Relaxed point defects in Ba2Ag2Te3 (R-3m)

Each is one defect in a periodic cell, named by the atoms that it adds and removes. Nearby atoms may have rearranged, and its site needn't be the most stable one. Unless it was free, the lattice is the bulk crystal's, which may come from another functional.

One Ba vacancy (Ag18Ba17Te27), relaxed in r2SCAN:
62
Lattice="-2.4242 -6.9981 12.0149 -4.8484 -5.5985 -12.0149 16.9695 6.9981 -12.0149" pbc="T T T"
Te 12.12 1.402 -24.003
Ag 12.117 1.401 -19.141
Ag 7.264 -1.367 -16.99
Te 4.85 -2.797 -16.168
Te 9.682 -2.79 -16.175
Te 12.113 1.407 -16.197
Ba 2.417 -4.199 -14.092
Ba 7.278 -4.2 -14.088
Ba 9.73 0.022 -14.033
Te 0.006 -5.594 -11.987
Te 4.847 -5.586 -12.009
Te 2.436 -1.405 -12.01
Te 7.263 -1.402 -12.008
Ba 4.855 -2.802 -9.916
Ba -0.045 -2.739 -9.944
Ba 9.747 -2.742 -9.941
Ba 7.352 1.408 -9.938
Ba 14.522 5.529 -9.941
Te -2.414 -4.198 -7.818
Te 2.435 -4.202 -7.842
Te 7.276 -4.201 -7.842
Te 4.858 -0.008 -7.842
Te 9.753 0.023 -7.841
Te 12.129 4.139 -7.843
Ag 4.859 -5.713 -7.112
Ag 0.025 -5.596 -7.114
Ag 2.347 -1.356 -7.148
Ag 7.376 -1.354 -7.113
Ag 12.131 -1.383 -7.107
Ag 9.726 2.783 -7.115
Ag 14.536 2.783 -7.107
Ag 9.669 -0.004 -4.973
Ag -4.87 -8.395 -4.882
Ag 0.006 -8.397 -4.879
Ag -2.434 -4.177 -4.882
Ag 2.423 -4.204 -4.917
Ag 7.261 -4.188 -4.915
Ag 4.855 0.01 -4.918
Te -2.427 -9.787 -4.17
Te -0.007 -5.597 -4.171
Te 4.847 -5.586 -4.169
Te 2.43 -1.4 -4.213
Te 7.264 -1.4 -4.17
Te 12.109 -1.388 -4.16
Ba -4.85 -11.205 -2.08
Ba 2.423 -6.988 -2.077
Ba 0.009 -2.791 -2.08
Ba 4.835 -2.789 -2.063
Ba -2.46 -6.975 -2.022
Ba 9.697 -2.835 -2.018
Te -4.848 -8.468 -0.06
Te -2.36 -4.16 -0.06
Te 7.211 -4.161 -0.059
Te 2.425 -4.204 0.029
Ba -0.073 -5.588 2.071
Ba 7.306 -1.471 2.076
Ba 2.427 -1.4 2.103
Te -2.464 -6.975 4.176
Te 0.004 -2.808 4.197
Te 4.861 -2.806 4.199
Ag 2.434 -4.222 4.902
Ag -2.427 -6.993 7.045
